Relaxed surfaces of P2I4Cd5 (Pm)

Miller indices refer to the conventional cell with roughly a = 7.7 Å, b = 4.4 Å, c = 10.9 Å, beta = 90.3°. A slab's termination, or an adsorbate's site, needn't be the most stable one. Unless it was free, the lattice is the bulk crystal's, which may come from another functional.

A (100) slab (10 Cd, 8 I and 4 P atoms), relaxed in r2SCAN+rVV10 with the first 7 atoms held:
22
Lattice="4.4091 0 0 0 10.8568 0 0 0 28.9886" pbc="T T F"
Cd 0 0.445 12.239
I 0 3.583 12.579
I 2.205 10.83 13.994
I 0 7.363 14.994
Cd 0 4.574 15.643
P 2.205 3.682 16.313
Cd 2.205 1.243 16.932
I 0 7.193 7.24
Cd 0 4.475 8.044
P 2.205 3.461 8.488
Cd 2.205 1.06 9.26
P 0 0.008 9.811
Cd 0 8.398 9.775
Cd 2.205 4.342 10.81
I 2.205 7.203 11.35
Cd 0 8.644 17.518
P 0 0.241 17.605
Cd 2.205 4.522 18.628
I 2.205 7.42 19.074
Cd 0 0.706 20.031
I 0 3.824 20.392
I 2.205 0.26 21.755
